Relaxed structures from a DFT study of these cases:
- MoO2Cl2 adsorbed on a full inhibitor layer of (dimethylamino)trimethylsilane (bound by SiMe3(NMe2) + H* → SiC3H9* + C2H7N; 2.5 per nm²) on amorphous Si2N2O with 1.7 NH2, 3.4 OH and 3.4 NH per nm²
- the reaction O-H* + MoO2Cl2 → O-MoO2Cl* + HCl at a full inhibitor layer of (dimethylamino)trimethylsilane (bound by SiMe3(NMe2) + H* → SiC3H9* + C2H7N; 2.5 per nm²) on amorphous Si2N2O with 1.7 NH2, 3.4 OH and 3.4 NH per nm²
- the reaction O-[C3H9Si]* + MoO2Cl2 → O-MoOCl2(O[C3H9Si])* at a full inhibitor layer of (dimethylamino)trimethylsilane (bound by SiMe3(NMe2) + H* → SiC3H9* + C2H7N; 2.5 per nm²) on amorphous Si2N2O with 1.7 NH2, 3.4 OH and 3.4 NH per nm²
- MoO2Cl2 adsorbed on a full inhibitor layer of (dimethylamino)trimethylsilane (bound by SiMe3(NMe2) + H* → SiC3H9* + C2H7N; 2.5 per nm²), less one molecule per cell, on amorphous Si2N2O with 1.7 NH2, 3.4 OH and 3.4 NH per nm²
- the reaction O-H* + MoO2Cl2 → O-MoO2Cl* + HCl at a full inhibitor layer of (dimethylamino)trimethylsilane (bound by SiMe3(NMe2) + H* → SiC3H9* + C2H7N; 2.5 per nm²), less one molecule per cell, on amorphous Si2N2O with 1.7 NH2, 3.4 OH and 3.4 NH per nm²
- the reaction O-[C3H9Si]* + MoO2Cl2 → O-MoOCl2(O[C3H9Si])* at a full inhibitor layer of (dimethylamino)trimethylsilane (bound by SiMe3(NMe2) + H* → SiC3H9* + C2H7N; 2.5 per nm²), less one molecule per cell, on amorphous Si2N2O with 1.7 NH2, 3.4 OH and 3.4 NH per nm²

They can include metastable forms and reference structures, such as a clean host or a free molecule. Learned potentials proposed many of the starting structures, and made any amorphous part.

A slab (C9H48N38O18Si38), relaxed in r2SCAN+rVV10 with the first 43 atoms held:
151
Lattice="10.922 0 0 0.0679 10.7905 0 0 0 27.5" pbc="T T F"
H 0.708 9.594 6
H 10.115 7.177 6.79
N 0.896 10.101 6.853
H 7.609 5.787 6.981
H 4.85 7.588 7.139
H 3.106 3.447 7.18
H 0.412 4.178 7.151
H 6.426 8.573 7.28
H 3.903 5.499 7.486
H 7.761 3.693 7.649
O 9.733 1.228 7.785
H 4.053 0.94 7.923
N 7.094 8.241 7.956
Si 10.594 10.637 7.956
N 2.712 3.195 8.079
Si 4.576 6.609 8.206
Si 7.427 6.565 8.23
Si 10.137 7.73 8.165
N 9.49 9.339 8.226
N 7.232 0.273 8.261
Si 1.631 9.395 8.302
H 3.095 9.39 8.338
N 7.762 3.069 8.437
Si 1.142 3.917 8.402
H 6.286 0.528 8.525
Si 8.35 1.501 8.583
N 0.922 7.84 8.628
Si 3.59 1.934 8.909
Si 7.85 9.495 8.861
N 6.018 6.035 9.082
N 8.939 6.819 9.06
N 0.775 10.541 9.269
N 3.588 7.161 9.469
O 0.424 2.97 9.571
N 1.164 5.246 9.554
Si 1.85 6.815 9.665
O 4.874 2.335 9.835
O 2.588 1.441 10.069
Si 8.107 3.356 10.133
N 8.503 1.684 10.305
N 9.365 4.446 10.44
Si 9.002 6.091 10.548
Si 0.161 4.258 10.594
Si 1.452 0.45 10.607
N 7.647 9.659 10.616
Si 6.165 5.471 10.734
N 6.686 3.831 10.954
Si 3.838 7.185 11.174
Si 7.762 0.54 11.259
Si 5.557 2.576 11.301
O 10.349 6.609 11.267
N 2.104 7.263 11.342
O 2.454 10.046 11.251
N 7.526 6.315 11.395
O 4.803 5.909 11.507
N 0.439 1.045 11.905
N 6.273 1.119 11.99
Si 1.804 8.796 12.04
O 4.4 8.411 12.076
N 0.134 9.122 12.064
O 4.587 3.401 12.297
N 0.444 4.013 12.323
Si 7.964 9.205 12.328
Si 10.438 7.642 12.525
N 8.794 10.73 12.538
Si 10.461 10.621 12.692
Si 0.859 2.415 12.889
Si 8.032 6.419 13.034
N 8.849 7.917 12.965
N 2.481 2.241 13.331
Si 5.961 0.165 13.476
N 6.659 9.305 13.455
Si 3.711 3.376 13.638
Si 3.992 8.975 13.6
N 9.027 5.149 13.707
Si 10.777 5.077 13.689
N 0.383 6.745 13.673
N 2.312 8.703 13.683
N 4.348 10.663 13.741
O 3.226 4.798 14.243
O 0.037 2.142 14.311
N 6.953 6.442 14.337
O 10.697 10.482 14.324
Si 3.294 1.117 14.383
O 6.644 0.97 14.738
O 6.786 3.718 14.727
Si 1.37 7.703 14.729
Si 6.412 8.049 14.731
N 4.43 2.381 14.841
N 4.731 8.103 14.836
Si 7.781 4.993 14.944
Si 0.385 0.847 15.246
N 0.614 4.579 15.155
Si 6.069 2.379 15.331
H 4.16 7.383 15.269
N 2.074 0.583 15.442
H 0.313 3.692 15.53
Si 2.219 5.048 15.531
H 10.756 9.109 15.46
N 2.326 6.733 15.769
O 0.48 8.501 15.85
H 2.348 10.566 16.021
H 5.204 5.242 16.185
O 7.085 8.438 16.156
N 8.367 4.948 16.53
O 10.625 0.919 16.699
H 9.234 5.42 16.742
H 2.084 6.989 16.72
H 4.814 10.551 16.766
O 2.672 4.332 16.919
N 6.426 2.417 17.002
H 8.278 4.071 17.026
H 7.986 0.323 17.058
H 5.018 6.727 17.092
C 5.148 5.65 17.198
H 4.175 9.045 17.42
H 6.263 1.585 17.549
H 6.103 3.225 17.512
Si 6.67 9.12 17.595
C 4.931 9.819 17.572
H 6.115 5.497 17.675
C 7.899 10.457 17.914
H 2.599 1.162 18.053
Si 3.693 4.916 18.096
H 8.854 9.985 18.14
Si 0.138 0.83 18.303
H 1.756 2.685 18.284
H 1.377 9.477 18.423
H 10.585 9.137 18.52
H 4.721 10.319 18.523
C 1.778 1.639 18.589
H 8.969 2.123 18.636
H 2.679 7.171 18.648
H 7.558 0.267 18.784
H 4.394 2.616 18.808
H 7.635 7.178 18.79
C 0.432 9.841 18.834
C 6.835 7.893 19
C 2.81 6.202 19.133
H 5.925 7.328 19.202
C 9.795 1.808 19.276
C 4.226 3.58 19.285
H 1.824 5.845 19.444
H 2.001 1.599 19.659
H 10.265 2.703 19.691
H 5.157 3.898 19.765
H 7.101 8.433 19.913
H 0.514 9.798 19.925
H 3.388 6.385 20.044
H 9.371 1.241 20.107
H 3.486 3.435 20.072

A slab (C9Cl2H48MoN38O20Si38), relaxed in r2SCAN+rVV10 with the first 43 atoms held:
156
Lattice="10.922 0 0 0.0679 10.7905 0 0 0 30" pbc="T T F"
H 0.708 9.594 6
H 10.115 7.177 6.79
N 0.896 10.101 6.853
H 7.609 5.787 6.981
H 4.85 7.588 7.139
H 3.106 3.447 7.18
H 0.412 4.178 7.151
H 6.426 8.573 7.281
H 3.903 5.499 7.486
H 7.761 3.693 7.649
O 9.733 1.228 7.785
H 4.053 0.94 7.923
N 7.094 8.241 7.956
Si 10.594 10.637 7.956
N 2.712 3.195 8.079
Si 4.576 6.609 8.206
Si 7.427 6.565 8.23
Si 10.137 7.73 8.165
N 9.49 9.339 8.226
N 7.232 0.273 8.261
Si 1.631 9.395 8.302
H 3.095 9.39 8.338
N 7.762 3.069 8.437
Si 1.142 3.917 8.402
H 6.286 0.528 8.525
Si 8.35 1.501 8.583
N 0.922 7.84 8.628
Si 3.59 1.934 8.909
Si 7.85 9.495 8.861
N 6.018 6.035 9.082
N 8.939 6.819 9.06
N 0.775 10.541 9.269
N 3.588 7.161 9.469
O 0.424 2.97 9.571
N 1.164 5.246 9.554
Si 1.85 6.815 9.665
O 4.874 2.335 9.835
O 2.588 1.441 10.069
Si 8.107 3.356 10.133
N 8.503 1.684 10.305
N 9.365 4.446 10.44
Si 9.002 6.091 10.548
Si 0.161 4.258 10.594
Si 1.451 0.445 10.611
N 7.66 9.649 10.61
Si 6.163 5.465 10.73
N 6.685 3.828 10.953
Si 3.835 7.171 11.175
Si 7.767 0.531 11.251
Si 5.557 2.575 11.305
O 10.343 6.622 11.273
N 2.101 7.26 11.343
O 2.447 10.036 11.257
N 7.525 6.31 11.387
O 4.79 5.883 11.494
N 0.439 1.036 11.916
N 6.269 1.104 11.959
O 4.414 8.375 12.093
Si 1.808 8.788 12.059
N 0.14 9.121 12.137
O 4.62 3.4 12.344
N 0.447 4.02 12.319
Si 7.97 9.188 12.317
N 8.791 10.717 12.535
Si 10.433 7.632 12.552
Si 10.454 10.63 12.732
Si 0.864 2.422 12.875
Si 8.02 6.391 13.028
N 8.837 7.896 12.98
N 2.489 2.248 13.297
Si 5.96 0.146 13.434
N 6.651 9.285 13.42
Si 4.017 8.955 13.612
Si 3.709 3.373 13.667
N 9.019 5.13 13.718
Si 10.77 5.061 13.697
N 0.389 6.725 13.685
N 2.341 8.67 13.691
N 4.35 10.651 13.695
Si 3.288 1.093 14.332
O 0.047 2.173 14.292
N 6.89 6.378 14.28
O 3.241 4.768 14.36
O 10.633 10.542 14.387
O 6.636 0.972 14.677
Si 1.381 7.69 14.734
Si 6.438 8.016 14.693
O 6.782 3.644 14.751
N 4.383 2.355 14.868
Si 7.747 4.945 14.929
N 4.767 8.147 14.894
N 0.617 4.561 15.158
Si 0.408 0.908 15.255
Si 6.012 2.329 15.341
H 4.21 7.425 15.343
N 2.075 0.529 15.359
H 10.816 9.172 15.382
Si 2.186 5.062 15.59
H 0.211 3.789 15.663
N 2.334 6.744 15.808
O 0.489 8.532 15.814
H 2.32 10.474 15.889
O 7.269 8.342 16.037
H 8.022 0.345 16.322
N 8.366 4.875 16.486
H 2.064 7.048 16.739
O 10.806 1.123 16.753
H 9.128 5.443 16.817
H 5.276 5.096 16.932
N 6.131 2.302 17.046
H 9.345 10.164 17.047
O 2.518 4.384 17.085
H 7.924 4.322 17.202
H 6.416 6.416 17.171
H 5.1 10.26 17.152
C 8.353 10.578 17.219
H 4.684 6.696 17.394
H 6.843 1.712 17.452
H 5.254 2.149 17.528
C 5.495 5.978 17.541
Si 7.254 9.129 17.478
H 2.593 2.059 17.817
C 5.517 9.636 17.948
H 2.752 0.337 18.146
H 8.368 0.459 18.073
H 4.837 8.795 18.096
Cl 0.171 5.822 18.211
Si 0.385 0.961 18.339
H 0.464 9.262 18.259
H 9.143 7.919 18.424
C 2.232 1.249 18.451
C 8.101 8.038 18.731
H 7.682 7.038 18.821
H 10.248 3.155 18.875
Mo 2.271 4.943 18.868
H 5.523 10.228 18.869
C 0.206 10.026 18.997
H 6.785 3.32 19.108
H 9.216 1.801 19.329
C 10.249 2.153 19.306
Si 5.531 5.452 19.319
H 10.111 9.836 19.338
O 4.012 4.7 19.406
H 2.513 1.451 19.488
H 7.804 4.627 19.732
H 8.102 8.492 19.726
C 6.805 4.181 19.773
Cl 2.471 7.072 19.79
O 1.582 3.806 19.861
H 0.872 9.888 19.854
H 10.591 2.233 20.339
H 5.285 7.765 20.274
C 5.589 6.782 20.628
H 6.644 3.844 20.801
H 6.61 6.85 21.008
H 4.938 6.509 21.461

A slab (C6Cl2H40MoN38O20Si37), relaxed in r2SCAN+rVV10 with the first 43 atoms held:
144
Lattice="10.922 0 0 0.0679 10.7905 0 0 0 30" pbc="T T F"
H 0.708 9.594 6
H 10.115 7.177 6.79
N 0.896 10.101 6.853
H 7.609 5.787 6.981
H 4.85 7.588 7.139
H 3.106 3.447 7.18
H 0.412 4.178 7.151
H 6.426 8.573 7.281
H 3.903 5.499 7.486
H 7.761 3.693 7.649
O 9.733 1.228 7.785
H 4.053 0.94 7.923
N 7.094 8.241 7.956
Si 10.594 10.637 7.956
N 2.712 3.195 8.079
Si 4.576 6.609 8.206
Si 7.427 6.565 8.23
Si 10.137 7.73 8.165
N 9.49 9.339 8.226
N 7.232 0.273 8.261
Si 1.631 9.395 8.302
H 3.095 9.39 8.338
N 7.762 3.069 8.437
Si 1.142 3.917 8.402
H 6.286 0.528 8.525
Si 8.35 1.501 8.583
N 0.922 7.84 8.628
Si 3.59 1.934 8.909
Si 7.85 9.495 8.861
N 6.018 6.035 9.082
N 8.939 6.819 9.06
N 0.775 10.541 9.269
N 3.588 7.161 9.469
O 0.424 2.97 9.571
N 1.164 5.246 9.554
Si 1.85 6.815 9.665
O 4.874 2.335 9.835
O 2.588 1.441 10.069
Si 8.107 3.356 10.133
N 8.503 1.684 10.305
N 9.365 4.446 10.44
Si 9.002 6.091 10.548
Si 0.161 4.258 10.594
Si 1.455 0.448 10.611
N 7.645 9.659 10.612
Si 6.16 5.46 10.724
N 6.684 3.827 10.955
Si 3.831 7.17 11.192
Si 7.756 0.544 11.255
Si 5.552 2.573 11.297
O 10.336 6.608 11.284
N 2.103 7.262 11.346
O 2.454 10.032 11.256
N 7.521 6.311 11.375
O 4.796 5.889 11.496
N 0.438 1.048 11.897
N 6.255 1.11 11.959
Si 1.784 8.791 12.048
N 0.116 9.114 12.044
O 4.401 8.334 12.195
O 4.575 3.375 12.295
N 0.415 4.006 12.333
Si 7.965 9.221 12.314
Si 10.417 7.647 12.538
N 8.794 10.735 12.532
Si 10.464 10.623 12.68
Si 0.844 2.407 12.915
Si 8.007 6.409 13.008
N 8.818 7.918 12.967
N 2.461 2.218 13.367
N 6.64 9.35 13.428
Si 5.938 0.223 13.473
Si 3.7 3.355 13.64
Si 3.936 9.031 13.641
Si 10.748 5.078 13.701
N 0.359 6.747 13.679
N 2.278 8.716 13.702
N 8.977 5.169 13.756
N 4.324 10.69 13.762
O 3.203 4.791 14.181
N 6.845 6.467 14.239
O 10.927 2.12 14.324
O 10.744 10.457 14.29
Si 3.269 1.137 14.479
Si 6.438 8.083 14.621
O 6.67 1.074 14.656
Si 1.341 7.695 14.757
N 4.417 2.396 14.864
O 6.743 3.799 14.937
Si 7.714 5.09 14.998
N 4.723 8.187 14.983
H 4.265 7.273 15.112
N 0.598 4.585 15.153
Si 0.341 0.824 15.279
Si 6.043 2.384 15.415
H 0.34 3.671 15.496
Si 2.233 5.038 15.5
H 10.725 9.098 15.461
N 2.036 0.643 15.553
N 2.335 6.714 15.714
O 0.434 8.481 15.858
O 7.09 8.515 16.087
H 2.336 10.788 16.302
N 8.389 5.462 16.509
H 7.58 7.79 16.516
O 5.079 10.439 16.504
H 9.4 5.467 16.562
O 10.466 0.822 16.661
H 2.413 7.034 16.672
O 2.731 4.275 16.822
N 6.353 2.259 17.074
Mo 4.882 8.878 17.148
H 7.968 5.139 17.367
Cl 5.33 6.449 17.363
H 6.175 1.37 17.518
O 3.232 8.809 17.487
H 8.522 9.479 17.637
H 6.045 3.013 17.67
H 10.074 8.623 17.784
H 0.341 2.86 17.867
Si 10.208 0.28 18.221
C 9.45 9.411 18.204
H 10.817 4.518 18.261
Si 2.328 4.246 18.432
H 8.886 2.377 18.475
C 0.555 3.691 18.538
H 3.662 2.171 18.648
H 1.606 10.141 18.623
H 1.711 6.638 18.766
H 1.517 1.074 19.023
C 0.94 0.15 19.067
C 9.051 1.479 19.069
H 8.079 1.007 19.222
C 3.528 3.078 19.242
C 2.393 5.925 19.239
H 9.182 9.142 19.23
Cl 5.893 9.198 19.179
H 4.503 3.562 19.346
H 3.389 6.364 19.259
H 0.284 3.384 19.549
H 9.433 1.779 20.047
H 0.866 10.688 20.122
H 3.2 2.788 20.242
H 2.053 5.812 20.274

A slab (C6H40N38O18Si37), relaxed in r2SCAN+rVV10 with the first 43 atoms held:
139
Lattice="10.922 0 0 0.0679 10.7905 0 0 0 27.5" pbc="T T F"
H 0.708 9.594 6
H 10.115 7.177 6.79
N 0.896 10.101 6.853
H 7.609 5.787 6.981
H 4.85 7.588 7.139
H 3.106 3.447 7.18
H 0.412 4.178 7.151
H 6.426 8.573 7.28
H 3.903 5.499 7.486
H 7.761 3.693 7.649
O 9.733 1.228 7.785
H 4.053 0.94 7.923
N 7.094 8.241 7.956
Si 10.594 10.637 7.956
N 2.712 3.195 8.079
Si 4.576 6.609 8.206
Si 7.427 6.565 8.23
Si 10.137 7.73 8.165
N 9.49 9.339 8.226
N 7.232 0.273 8.261
Si 1.631 9.395 8.302
H 3.095 9.39 8.338
N 7.762 3.069 8.437
Si 1.142 3.917 8.402
H 6.286 0.528 8.525
Si 8.35 1.501 8.583
N 0.922 7.84 8.628
Si 3.59 1.934 8.909
Si 7.85 9.495 8.861
N 6.018 6.035 9.082
N 8.939 6.819 9.06
N 0.775 10.541 9.269
N 3.588 7.161 9.469
O 0.424 2.97 9.571
N 1.164 5.246 9.554
Si 1.85 6.815 9.665
O 4.874 2.335 9.835
O 2.588 1.441 10.069
Si 8.107 3.356 10.133
N 8.503 1.684 10.305
N 9.365 4.446 10.44
Si 9.002 6.091 10.548
Si 0.161 4.258 10.594
Si 1.459 0.441 10.607
N 7.648 9.656 10.613
Si 6.161 5.465 10.728
N 6.685 3.828 10.955
Si 3.835 7.177 11.185
Si 7.761 0.538 11.253
Si 5.557 2.572 11.299
O 10.341 6.603 11.284
N 2.104 7.254 11.347
O 2.455 10.035 11.263
N 7.521 6.312 11.383
O 4.795 5.892 11.498
N 0.444 1.045 11.892
N 6.262 1.109 11.966
O 4.39 8.376 12.134
Si 1.807 8.783 12.058
N 0.135 9.11 12.059
O 4.595 3.382 12.315
N 0.431 4.014 12.324
Si 7.959 9.21 12.325
Si 10.424 7.644 12.538
N 8.799 10.729 12.531
Si 10.467 10.616 12.673
Si 0.856 2.414 12.881
Si 7.998 6.414 13.023
N 8.828 7.912 12.969
N 2.472 2.237 13.351
N 6.64 9.324 13.431
Si 5.937 0.178 13.457
Si 3.709 3.369 13.65
N 8.986 5.149 13.73
Si 10.745 5.074 13.687
N 0.361 6.744 13.691
N 2.308 8.685 13.71
Si 3.988 8.976 13.652
N 4.325 10.676 13.754
O 3.199 4.796 14.221
O 10.933 2.139 14.284
N 6.873 6.437 14.286
O 10.74 10.46 14.293
Si 3.275 1.125 14.426
O 6.654 1.004 14.677
Si 6.44 8.082 14.713
Si 1.362 7.687 14.756
N 4.417 2.392 14.878
O 6.761 3.747 14.929
N 4.766 8.193 14.939
Si 7.736 5.047 14.97
Si 0.353 0.852 15.23
N 0.57 4.578 15.154
Si 6.053 2.34 15.389
H 4.235 7.448 15.383
N 2.042 0.634 15.504
H 0.305 3.667 15.498
Si 2.191 5.025 15.509
H 10.754 9.098 15.473
N 2.317 6.703 15.792
O 0.466 8.486 15.877
O 7.306 8.475 16.045
H 2.311 10.667 16.148
H 7.778 7.733 16.443
N 8.368 5.289 16.535
O 10.479 0.933 16.609
H 9.365 5.462 16.583
O 2.61 4.205 16.836
H 2.094 6.949 16.75
H 5.497 4.887 17.013
N 6.389 2.136 17.052
H 8.09 4.65 17.266
H 6.422 1.188 17.395
H 4.846 6.385 17.65
H 5.968 2.741 17.738
H 8.181 10.396 17.798
C 5.012 5.33 17.887
H 9.369 9.155 18.142
Si 10.343 0.59 18.215
H 3.889 2.054 18.341
Si 3.392 4.474 18.26
H 1.256 9.68 18.3
C 9.033 10.154 18.435
H 1.88 0.493 18.602
H 9.024 2.607 18.678
H 5.715 5.295 18.724
H 10.756 2.95 18.805
C 1.094 10.636 18.808
C 9.978 2.219 19.046
H 2.227 6.576 18.977
C 3.607 2.813 19.074
C 2.339 5.558 19.359
H 2.665 2.499 19.531
H 1.339 5.133 19.479
H 8.694 10.105 19.473
H 4.362 2.831 19.863
H 1.071 10.442 19.884
H 9.917 2.132 20.133
H 2.783 5.638 20.355

A slab (C6H40N38O18Si37), relaxed in r2SCAN+rVV10 with the first 43 atoms held:
139
Lattice="10.922 0 0 0.0679 10.7905 0 0 0 27.5" pbc="T T F"
H 0.708 9.594 6
H 10.115 7.177 6.79
N 0.896 10.101 6.853
H 7.609 5.787 6.981
H 4.85 7.588 7.139
H 3.106 3.447 7.18
H 0.412 4.178 7.151
H 6.426 8.573 7.28
H 3.903 5.499 7.486
H 7.761 3.693 7.649
O 9.733 1.228 7.785
H 4.053 0.94 7.923
N 7.094 8.241 7.956
Si 10.594 10.637 7.956
N 2.712 3.195 8.079
Si 4.576 6.609 8.206
Si 7.427 6.565 8.23
Si 10.137 7.73 8.165
N 9.49 9.339 8.226
N 7.232 0.273 8.261
Si 1.631 9.395 8.302
H 3.095 9.39 8.338
N 7.762 3.069 8.437
Si 1.142 3.917 8.402
H 6.286 0.528 8.525
Si 8.35 1.501 8.583
N 0.922 7.84 8.628
Si 3.59 1.934 8.909
Si 7.85 9.495 8.861
N 6.018 6.035 9.082
N 8.939 6.819 9.06
N 0.775 10.541 9.269
N 3.588 7.161 9.469
O 0.424 2.97 9.571
N 1.164 5.246 9.554
Si 1.85 6.815 9.665
O 4.874 2.335 9.835
O 2.588 1.441 10.069
Si 8.107 3.356 10.133
N 8.503 1.684 10.305
N 9.365 4.446 10.44
Si 9.002 6.091 10.548
Si 0.161 4.258 10.594
Si 1.459 0.442 10.607
N 7.649 9.656 10.613
Si 6.161 5.465 10.728
N 6.684 3.828 10.955
Si 3.835 7.178 11.185
Si 7.761 0.537 11.253
Si 5.557 2.571 11.3
O 10.341 6.603 11.285
N 2.103 7.254 11.347
O 2.454 10.035 11.262
N 7.521 6.312 11.382
O 4.796 5.893 11.498
N 0.445 1.045 11.893
N 6.261 1.107 11.965
O 4.39 8.378 12.132
Si 1.806 8.783 12.057
N 0.134 9.11 12.059
O 4.6 3.382 12.321
N 0.431 4.015 12.324
Si 7.959 9.209 12.325
Si 10.423 7.643 12.539
N 8.799 10.728 12.53
Si 10.467 10.616 12.674
Si 0.858 2.415 12.882
Si 7.998 6.412 13.023
N 8.827 7.911 12.969
N 2.473 2.24 13.354
N 6.639 9.323 13.431
Si 5.937 0.177 13.455
Si 3.712 3.37 13.655
N 8.988 5.15 13.732
Si 10.747 5.074 13.689
N 0.361 6.744 13.693
N 2.307 8.687 13.709
Si 3.987 8.978 13.65
N 4.325 10.677 13.754
O 3.203 4.797 14.226
O 10.933 2.14 14.284
N 6.872 6.435 14.284
O 10.738 10.462 14.293
Si 3.275 1.125 14.428
O 6.656 1.004 14.675
Si 6.438 8.08 14.713
Si 1.361 7.69 14.756
N 4.417 2.39 14.883
O 6.762 3.743 14.931
N 4.764 8.192 14.936
Si 7.735 5.045 14.97
Si 0.352 0.854 15.231
N 0.576 4.579 15.155
Si 6.054 2.336 15.391
H 4.229 7.449 15.379
N 2.041 0.634 15.504
H 0.309 3.67 15.503
Si 2.195 5.03 15.514
H 10.752 9.1 15.474
N 2.317 6.709 15.791
O 0.465 8.489 15.878
O 7.298 8.465 16.049
H 2.311 10.669 16.149
H 7.766 7.72 16.446
N 8.367 5.29 16.535
O 10.475 0.936 16.609
H 9.362 5.476 16.58
H 2.093 6.956 16.749
O 2.617 4.225 16.85
H 5.529 4.862 17.007
N 6.391 2.124 17.053
H 8.101 4.642 17.264
H 6.453 1.172 17.381
H 4.895 6.392 17.588
H 5.951 2.706 17.747
H 8.198 10.286 17.825
C 5.045 5.343 17.86
H 9.463 9.092 18.048
Si 10.333 0.568 18.21
Si 3.412 4.528 18.261
H 1.332 9.758 18.274
H 3.887 2.104 18.42
C 9.092 10.056 18.407
H 1.866 0.593 18.643
H 8.887 2.491 18.672
H 5.744 5.325 18.701
H 10.589 2.948 18.821
C 1.112 10.686 18.811
H 2.343 6.689 18.944
C 9.861 2.164 19.047
C 3.602 2.889 19.124
C 2.393 5.669 19.333
H 1.37 5.299 19.444
H 8.805 9.937 19.455
H 2.65 2.597 19.573
H 4.343 2.924 19.926
H 1.082 10.448 19.878
H 9.795 2.066 20.133
H 2.826 5.733 20.335

A slab (C6ClH39MoN38O20Si37), relaxed in r2SCAN+rVV10 with the first 43 atoms held:
142
Lattice="10.922 0 0 0.0679 10.7905 0 0 0 30" pbc="T T F"
H 0.708 9.594 6
H 10.115 7.177 6.79
N 0.896 10.101 6.853
H 7.609 5.787 6.981
H 4.85 7.588 7.139
H 3.106 3.447 7.18
H 0.412 4.178 7.151
H 6.426 8.573 7.281
H 3.903 5.499 7.486
H 7.761 3.693 7.649
O 9.733 1.228 7.785
H 4.053 0.94 7.923
N 7.094 8.241 7.956
Si 10.594 10.637 7.956
N 2.712 3.195 8.079
Si 4.576 6.609 8.206
Si 7.427 6.565 8.23
Si 10.137 7.73 8.165
N 9.49 9.339 8.226
N 7.232 0.273 8.261
Si 1.631 9.395 8.302
H 3.095 9.39 8.338
N 7.762 3.069 8.437
Si 1.142 3.917 8.402
H 6.286 0.528 8.525
Si 8.35 1.501 8.583
N 0.922 7.84 8.628
Si 3.59 1.934 8.909
Si 7.85 9.495 8.861
N 6.018 6.035 9.082
N 8.939 6.819 9.06
N 0.775 10.541 9.269
N 3.588 7.161 9.469
O 0.424 2.97 9.571
N 1.164 5.246 9.554
Si 1.85 6.815 9.665
O 4.874 2.335 9.835
O 2.588 1.441 10.069
Si 8.107 3.356 10.133
N 8.503 1.684 10.305
N 9.365 4.446 10.44
Si 9.002 6.091 10.548
Si 0.161 4.258 10.594
Si 1.454 0.449 10.607
N 7.647 9.658 10.614
Si 6.165 5.467 10.731
N 6.687 3.83 10.953
Si 3.832 7.173 11.187
O 2.455 10.032 11.246
Si 7.762 0.542 11.256
Si 5.558 2.574 11.293
O 10.339 6.608 11.279
N 2.103 7.261 11.344
N 7.525 6.311 11.401
O 4.8 5.896 11.5
N 0.436 1.046 11.89
N 6.267 1.117 11.971
Si 1.783 8.792 12.036
N 0.117 9.115 12.039
O 4.402 8.352 12.164
O 4.578 3.384 12.278
N 0.418 4.015 12.327
Si 7.968 9.213 12.319
Si 10.428 7.642 12.535
N 8.794 10.732 12.535
Si 10.464 10.622 12.675
Si 0.843 2.416 12.894
Si 8.02 6.42 13.041
N 8.836 7.921 12.976
N 2.462 2.23 13.336
N 6.647 9.33 13.436
Si 5.936 0.199 13.461
Si 3.7 3.363 13.616
Si 3.937 9.033 13.617
Si 10.758 5.072 13.712
N 0.372 6.742 13.679
N 2.278 8.719 13.686
N 4.32 10.695 13.722
N 8.99 5.169 13.771
O 3.218 4.804 14.157
O 10.903 2.138 14.288
N 6.901 6.488 14.324
O 10.734 10.464 14.291
Si 3.269 1.14 14.442
O 6.638 0.995 14.706
Si 1.36 7.692 14.743
Si 6.411 8.095 14.677
N 4.419 2.397 14.839
O 6.755 3.739 14.803
Si 7.714 5.035 14.996
N 4.699 8.218 14.958
N 0.637 4.575 15.146
Si 0.341 0.856 15.244
H 4.155 7.375 15.197
Si 6.044 2.369 15.371
H 10.778 9.117 15.45
N 2.023 0.674 15.499
Si 2.26 5.037 15.486
H 0.337 3.708 15.565
N 2.372 6.718 15.704
O 0.468 8.483 15.855
O 6.839 8.585 16.195
H 2.281 0.11 16.299
N 8.162 5.126 16.613
O 4.488 10.58 16.633
O 10.513 0.876 16.653
H 2.467 7.053 16.657
O 2.792 4.259 16.787
H 8.85 5.787 16.94
N 6.401 2.311 17.038
Mo 5.214 9.116 17.093
H 8.12 4.289 17.177
H 6.289 1.426 17.514
H 8.581 9.653 17.532
H 6.034 3.052 17.618
H 5.418 5.273 17.566
O 4.029 8.026 17.631
H 9.992 8.632 17.787
H 1.618 9.529 18.001
Si 10.501 0.191 18.172
C 9.453 9.501 18.166
Si 3.197 4.439 18.381
H 3.682 2.031 18.541
C 4.933 5.13 18.536
H 2.073 0.34 18.557
C 1.354 10.382 18.632
H 2.047 6.61 18.819
H 8.867 1.832 18.984
H 0.939 5.244 19.019
H 4.918 6.105 19.024
C 3.115 2.748 19.141
H 5.575 4.481 19.139
Cl 6.2 9.739 19.063
H 2.084 2.396 19.2
H 10.509 2.426 19.248
C 1.964 5.584 19.187
H 9.097 9.272 19.172
C 9.874 1.538 19.294
H 1.346 10.019 19.665
H 3.526 2.745 20.154
H 9.826 1.21 20.334
H 2.129 5.622 20.267
